Relaxed structures from a DFT study of SiF4 adsorbed on Si-terminated C49-TiSi2(021) (axes a < c < b)

They can include metastable forms and reference structures, such as a clean host or a free molecule. Learned potentials proposed many of the starting structures, and made any amorphous part.

A slab (F4Si61Ti30), relaxed in rev-vdW-DF2 with the first 50 atoms held:
95
Lattice="11.7086 0 0 -1.6479 11.592 0 0 0 27.5" pbc="T T F"
Si 1.822 2.099 6
Si 10.859 4.418 6
Si 8.188 6.736 6
Si 5.517 9.055 6
Si 2.845 11.373 6
Si 8.806 2.053 6.371
Si 6.135 4.371 6.371
Si 3.464 6.689 6.371
Si 0.793 9.008 6.371
Si 9.83 11.326 6.371
Ti 7.108 0.096 7.026
Ti 4.437 2.414 7.026
Ti 1.766 4.732 7.026
Ti -0.906 7.051 7.026
Ti 8.132 9.369 7.026
Ti 11.299 2.226 7.299
Ti 8.627 4.544 7.299
Ti 5.956 6.863 7.299
Ti 3.285 9.181 7.299
Ti 0.614 11.499 7.299
Si 9.6 0.269 7.954
Si 6.929 2.587 7.954
Si 4.258 4.906 7.954
Si 1.586 7.224 7.954
Si -1.085 9.543 7.954
Si 4.876 0.222 8.325
Si 2.205 2.541 8.325
Si -0.466 4.859 8.325
Si 8.571 7.177 8.325
Si 5.9 9.496 8.325
Si 0.732 0.844 9.162
Si 9.77 3.162 9.162
Si 7.098 5.481 9.162
Si 4.427 7.799 9.162
Si 1.756 10.117 9.162
Si 7.717 0.797 9.533
Si 5.045 3.115 9.533
Si 2.374 5.434 9.533
Si -0.297 7.752 9.533
Si 8.74 10.07 9.533
Ti 3.347 1.158 10.188
Ti 0.676 3.477 10.188
Ti 9.713 5.795 10.188
Ti 7.042 8.114 10.188
Ti 4.371 10.432 10.188
Ti 10.209 0.97 10.46
Ti 7.538 3.289 10.46
Ti 4.866 5.607 10.46
Ti 2.195 7.926 10.46
Ti -0.476 10.244 10.46
Si 5.843 1.338 11.135
Si 3.172 3.655 11.136
Si 0.501 5.974 11.136
Si 9.54 8.292 11.135
Si 6.867 10.611 11.135
Si 1.148 1.324 11.516
Si 10.186 3.642 11.516
Si 7.515 5.96 11.515
Si 4.842 8.277 11.514
Si 2.172 10.598 11.515
Si 8.715 1.947 12.326
Si 6.044 4.266 12.326
Si 3.372 6.583 12.327
Si 0.701 8.903 12.326
Si 9.739 11.221 12.326
Si 3.925 1.825 12.813
Si 1.254 4.143 12.813
Si 10.291 6.462 12.813
Si 7.623 8.778 12.811
Si 4.947 11.101 12.811
Ti 11.25 2.17 13.339
Ti 8.579 4.489 13.337
Ti 5.908 6.807 13.335
Ti 3.236 9.126 13.335
Ti 0.566 11.444 13.337
Ti 6.461 2.048 13.615
Ti 3.79 4.367 13.615
Ti 1.119 6.685 13.615
Ti 10.156 9.004 13.615
Ti 7.484 11.321 13.615
Si 5.812 9.395 14.347
Si 4.793 0.128 14.368
Si 2.123 2.446 14.366
Si -0.549 4.764 14.366
Si 8.489 7.083 14.368
Si 8.886 2.145 14.642
Si 6.215 4.465 14.643
Si 3.545 6.783 14.643
Si 0.874 9.1 14.643
Si 9.91 11.418 14.642
F 7.365 11.173 17.441
F 6.833 8.658 17.696
F 4.916 10.386 17.676
Si 6.406 10.116 18.109
F 6.514 10.254 19.674

A slab (F4Si61Ti30), relaxed in rev-vdW-DF2 with the first 50 atoms held:
95
Lattice="11.7086 0 0 -1.6479 11.592 0 0 0 27.5" pbc="T T F"
Si 1.822 2.099 6
Si 10.859 4.418 6
Si 8.188 6.736 6
Si 5.517 9.055 6
Si 2.845 11.373 6
Si 8.806 2.053 6.371
Si 6.135 4.371 6.371
Si 3.464 6.689 6.371
Si 0.793 9.008 6.371
Si 9.83 11.326 6.371
Ti 7.108 0.096 7.026
Ti 4.437 2.414 7.026
Ti 1.766 4.732 7.026
Ti -0.906 7.051 7.026
Ti 8.132 9.369 7.026
Ti 11.299 2.226 7.299
Ti 8.627 4.544 7.299
Ti 5.956 6.863 7.299
Ti 3.285 9.181 7.299
Ti 0.614 11.499 7.299
Si 9.6 0.269 7.954
Si 6.929 2.587 7.954
Si 4.258 4.906 7.954
Si 1.586 7.224 7.954
Si -1.085 9.543 7.954
Si 4.876 0.222 8.325
Si 2.205 2.541 8.325
Si -0.466 4.859 8.325
Si 8.571 7.177 8.325
Si 5.9 9.496 8.325
Si 0.732 0.844 9.162
Si 9.77 3.162 9.162
Si 7.098 5.481 9.162
Si 4.427 7.799 9.162
Si 1.756 10.117 9.162
Si 7.717 0.797 9.533
Si 5.045 3.115 9.533
Si 2.374 5.434 9.533
Si -0.297 7.752 9.533
Si 8.74 10.07 9.533
Ti 3.347 1.158 10.188
Ti 0.676 3.477 10.188
Ti 9.713 5.795 10.188
Ti 7.042 8.114 10.188
Ti 4.371 10.432 10.188
Ti 10.209 0.97 10.46
Ti 7.538 3.289 10.46
Ti 4.866 5.607 10.46
Ti 2.195 7.926 10.46
Ti -0.476 10.244 10.46
Si 5.844 1.337 11.135
Si 3.173 3.656 11.135
Si 0.501 5.975 11.136
Si 9.539 8.292 11.136
Si 6.867 10.611 11.136
Si 1.147 1.322 11.514
Si 10.186 3.642 11.515
Si 7.515 5.96 11.516
Si 4.844 8.278 11.516
Si 2.173 10.597 11.515
Si 8.715 1.947 12.326
Si 6.044 4.266 12.326
Si 3.373 6.584 12.326
Si 0.702 8.903 12.326
Si 9.738 11.22 12.326
Si 3.928 1.823 12.811
Si 1.252 4.145 12.812
Si 10.292 6.461 12.814
Si 7.62 8.78 12.813
Si 4.949 11.098 12.812
Ti 11.25 2.171 13.335
Ti 8.58 4.489 13.337
Ti 5.908 6.807 13.338
Ti 3.237 9.126 13.337
Ti 0.566 11.444 13.335
Ti 6.461 2.048 13.615
Ti 3.789 4.366 13.615
Ti 1.119 6.685 13.616
Ti 10.156 9.004 13.615
Ti 7.485 11.322 13.615
Si 2.118 2.439 14.349
Si 4.796 0.126 14.366
Si -0.548 4.764 14.369
Si 8.488 7.083 14.366
Si 5.817 9.401 14.366
Si 8.888 2.145 14.642
Si 6.216 4.463 14.642
Si 3.544 6.782 14.642
Si 0.873 9.101 14.643
Si 9.911 11.421 14.643
F 3.651 4.209 17.457
F 3.549 1.633 17.602
F 1.383 3.02 17.795
Si 2.923 2.98 18.123
F 3.116 3.063 19.683

A slab (F4Si61Ti30), relaxed in rev-vdW-DF2 with the first 50 atoms held:
95
Lattice="11.7086 0 0 -1.6479 11.592 0 0 0 27.5" pbc="T T F"
Si 1.822 2.099 6
Si 10.859 4.418 6
Si 8.188 6.736 6
Si 5.517 9.055 6
Si 2.845 11.373 6
Si 8.806 2.053 6.371
Si 6.135 4.371 6.371
Si 3.464 6.689 6.371
Si 0.793 9.008 6.371
Si 9.83 11.326 6.371
Ti 7.108 0.096 7.026
Ti 4.437 2.414 7.026
Ti 1.766 4.732 7.026
Ti -0.906 7.051 7.026
Ti 8.132 9.369 7.026
Ti 11.299 2.226 7.299
Ti 8.627 4.544 7.299
Ti 5.956 6.863 7.299
Ti 3.285 9.181 7.299
Ti 0.614 11.499 7.299
Si 9.6 0.269 7.954
Si 6.929 2.587 7.954
Si 4.258 4.906 7.954
Si 1.586 7.224 7.954
Si -1.085 9.543 7.954
Si 4.876 0.222 8.325
Si 2.205 2.541 8.325
Si -0.466 4.859 8.325
Si 8.571 7.177 8.325
Si 5.9 9.496 8.325
Si 0.732 0.844 9.162
Si 9.77 3.162 9.162
Si 7.098 5.481 9.162
Si 4.427 7.799 9.162
Si 1.756 10.117 9.162
Si 7.717 0.797 9.533
Si 5.045 3.115 9.533
Si 2.374 5.434 9.533
Si -0.297 7.752 9.533
Si 8.74 10.07 9.533
Ti 3.347 1.158 10.188
Ti 0.676 3.477 10.188
Ti 9.713 5.795 10.188
Ti 7.042 8.114 10.188
Ti 4.371 10.432 10.188
Ti 10.209 0.97 10.46
Ti 7.538 3.289 10.46
Ti 4.866 5.607 10.46
Ti 2.195 7.926 10.46
Ti -0.476 10.244 10.46
Si 5.844 1.337 11.135
Si 3.172 3.656 11.135
Si 0.501 5.974 11.136
Si 9.539 8.292 11.136
Si 6.868 10.61 11.135
Si 1.148 1.324 11.515
Si 10.186 3.642 11.516
Si 7.515 5.96 11.516
Si 4.844 8.278 11.515
Si 2.171 10.596 11.514
Si 8.715 1.947 12.326
Si 6.044 4.266 12.326
Si 3.373 6.584 12.326
Si 0.701 8.902 12.327
Si 9.739 11.221 12.326
Si 3.923 1.827 12.811
Si 1.254 4.143 12.813
Si 10.291 6.461 12.813
Si 7.62 8.78 12.813
Si 4.952 11.097 12.811
Ti 11.251 2.171 13.337
Ti 8.579 4.488 13.339
Ti 5.908 6.808 13.337
Ti 3.237 9.126 13.335
Ti 0.565 11.444 13.335
Ti 6.461 2.048 13.615
Ti 3.79 4.367 13.616
Ti 1.119 6.685 13.615
Ti 10.156 9.004 13.615
Ti 7.485 11.322 13.616
Si 4.788 0.122 14.347
Si 2.123 2.446 14.368
Si -0.549 4.764 14.366
Si 8.489 7.082 14.366
Si 5.819 9.4 14.368
Si 8.887 2.144 14.642
Si 6.215 4.463 14.642
Si 3.544 6.783 14.642
Si 0.874 9.102 14.643
Si 9.911 11.419 14.642
F 6.365 1.894 17.437
F 3.939 1.049 17.704
F 4.247 10.957 17.669
Si 5.442 0.807 18.108
F 5.575 0.928 19.672

A slab (F4Si61Ti30), relaxed in rev-vdW-DF2 with the first 50 atoms held:
95
Lattice="11.7086 0 0 -1.6479 11.592 0 0 0 27.5" pbc="T T F"
Si 1.822 2.099 6
Si 10.859 4.418 6
Si 8.188 6.736 6
Si 5.517 9.055 6
Si 2.845 11.373 6
Si 8.806 2.053 6.371
Si 6.135 4.371 6.371
Si 3.464 6.689 6.371
Si 0.793 9.008 6.371
Si 9.83 11.326 6.371
Ti 7.108 0.096 7.026
Ti 4.437 2.414 7.026
Ti 1.766 4.732 7.026
Ti -0.906 7.051 7.026
Ti 8.132 9.369 7.026
Ti 11.299 2.226 7.299
Ti 8.627 4.544 7.299
Ti 5.956 6.863 7.299
Ti 3.285 9.181 7.299
Ti 0.614 11.499 7.299
Si 9.6 0.269 7.954
Si 6.929 2.587 7.954
Si 4.258 4.906 7.954
Si 1.586 7.224 7.954
Si -1.085 9.543 7.954
Si 4.876 0.222 8.325
Si 2.205 2.541 8.325
Si -0.466 4.859 8.325
Si 8.571 7.177 8.325
Si 5.9 9.496 8.325
Si 0.732 0.844 9.162
Si 9.77 3.162 9.162
Si 7.098 5.481 9.162
Si 4.427 7.799 9.162
Si 1.756 10.117 9.162
Si 7.717 0.797 9.533
Si 5.045 3.115 9.533
Si 2.374 5.434 9.533
Si -0.297 7.752 9.533
Si 8.74 10.07 9.533
Ti 3.347 1.158 10.188
Ti 0.676 3.477 10.188
Ti 9.713 5.795 10.188
Ti 7.042 8.114 10.188
Ti 4.371 10.432 10.188
Ti 10.209 0.97 10.46
Ti 7.538 3.289 10.46
Ti 4.866 5.607 10.46
Ti 2.195 7.926 10.46
Ti -0.476 10.244 10.46
Si 5.844 1.337 11.135
Si 3.172 3.657 11.135
Si 0.501 5.974 11.136
Si 9.539 8.292 11.136
Si 6.868 10.611 11.135
Si 1.148 1.324 11.515
Si 10.186 3.642 11.516
Si 7.515 5.96 11.516
Si 4.844 8.279 11.516
Si 2.171 10.596 11.514
Si 8.716 1.948 12.327
Si 6.044 4.266 12.326
Si 3.373 6.584 12.326
Si 0.701 8.902 12.326
Si 9.739 11.221 12.326
Si 3.923 1.827 12.81
Si 1.254 4.143 12.814
Si 10.291 6.461 12.813
Si 7.621 8.78 12.812
Si 4.952 11.097 12.81
Ti 11.251 2.171 13.338
Ti 8.579 4.489 13.338
Ti 5.908 6.808 13.338
Ti 3.237 9.127 13.336
Ti 0.565 11.444 13.335
Ti 6.461 2.048 13.613
Ti 3.79 4.367 13.616
Ti 1.119 6.685 13.615
Ti 10.155 9.004 13.614
Ti 7.485 11.322 13.615
Si 4.791 0.126 14.347
Si 2.123 2.445 14.368
Si -0.549 4.764 14.366
Si 8.488 7.082 14.366
Si 5.82 9.399 14.365
Si 8.886 2.144 14.643
Si 6.215 4.463 14.643
Si 3.544 6.783 14.643
Si 0.873 9.101 14.642
Si 9.911 11.418 14.643
F 3.655 9.546 17.419
F 6.311 0.304 17.765
F 2.102 11.565 17.78
Si 3.49 10.927 18.162
F 3.531 10.678 19.716

A slab (F4Si61Ti30), relaxed in rev-vdW-DF2 with the first 50 atoms held:
95
Lattice="11.7086 0 0 -1.6479 11.592 0 0 0 27.5" pbc="T T F"
Si 1.822 2.099 6
Si 10.859 4.418 6
Si 8.188 6.736 6
Si 5.517 9.055 6
Si 2.845 11.373 6
Si 8.806 2.053 6.371
Si 6.135 4.371 6.371
Si 3.464 6.689 6.371
Si 0.793 9.008 6.371
Si 9.83 11.326 6.371
Ti 7.108 0.096 7.026
Ti 4.437 2.414 7.026
Ti 1.766 4.732 7.026
Ti -0.906 7.051 7.026
Ti 8.132 9.369 7.026
Ti 11.299 2.226 7.299
Ti 8.627 4.544 7.299
Ti 5.956 6.863 7.299
Ti 3.285 9.181 7.299
Ti 0.614 11.499 7.299
Si 9.6 0.269 7.954
Si 6.929 2.587 7.954
Si 4.258 4.906 7.954
Si 1.586 7.224 7.954
Si -1.085 9.543 7.954
Si 4.876 0.222 8.325
Si 2.205 2.541 8.325
Si -0.466 4.859 8.325
Si 8.571 7.177 8.325
Si 5.9 9.496 8.325
Si 0.732 0.844 9.162
Si 9.77 3.162 9.162
Si 7.098 5.481 9.162
Si 4.427 7.799 9.162
Si 1.756 10.117 9.162
Si 7.717 0.797 9.533
Si 5.045 3.115 9.533
Si 2.374 5.434 9.533
Si -0.297 7.752 9.533
Si 8.74 10.07 9.533
Ti 3.347 1.158 10.188
Ti 0.676 3.477 10.188
Ti 9.713 5.795 10.188
Ti 7.042 8.114 10.188
Ti 4.371 10.432 10.188
Ti 10.209 0.97 10.46
Ti 7.538 3.289 10.46
Ti 4.866 5.607 10.46
Ti 2.195 7.926 10.46
Ti -0.476 10.244 10.46
Si 5.844 1.337 11.136
Si 3.174 3.655 11.135
Si 0.501 5.974 11.135
Si 9.538 8.293 11.135
Si 6.867 10.611 11.136
Si 1.149 1.323 11.515
Si 10.185 3.64 11.514
Si 7.514 5.961 11.515
Si 4.843 8.279 11.516
Si 2.172 10.597 11.516
Si 8.715 1.947 12.327
Si 6.044 4.266 12.326
Si 3.373 6.584 12.326
Si 0.701 8.903 12.326
Si 9.739 11.221 12.326
Si 3.925 1.825 12.813
Si 1.257 4.141 12.811
Si 10.289 6.464 12.811
Si 7.62 8.78 12.813
Si 4.949 11.098 12.813
Ti 11.251 2.17 13.335
Ti 8.579 4.489 13.335
Ti 5.909 6.808 13.337
Ti 3.236 9.125 13.339
Ti 0.566 11.445 13.337
Ti 6.461 2.048 13.615
Ti 3.79 4.367 13.616
Ti 1.118 6.684 13.615
Ti 10.156 9.004 13.615
Ti 7.485 11.322 13.615
Si -0.554 4.758 14.346
Si 4.794 0.127 14.366
Si 2.123 2.446 14.368
Si 8.488 7.083 14.368
Si 5.817 9.401 14.366
Si 8.888 2.147 14.643
Si 6.217 4.464 14.642
Si 3.544 6.781 14.642
Si 0.872 9.1 14.642
Si 9.91 11.42 14.642
F 0.971 6.523 17.442
F 0.483 3.999 17.688
F 10.245 5.692 17.677
Si 0.031 5.448 18.108
F 0.139 5.582 19.673
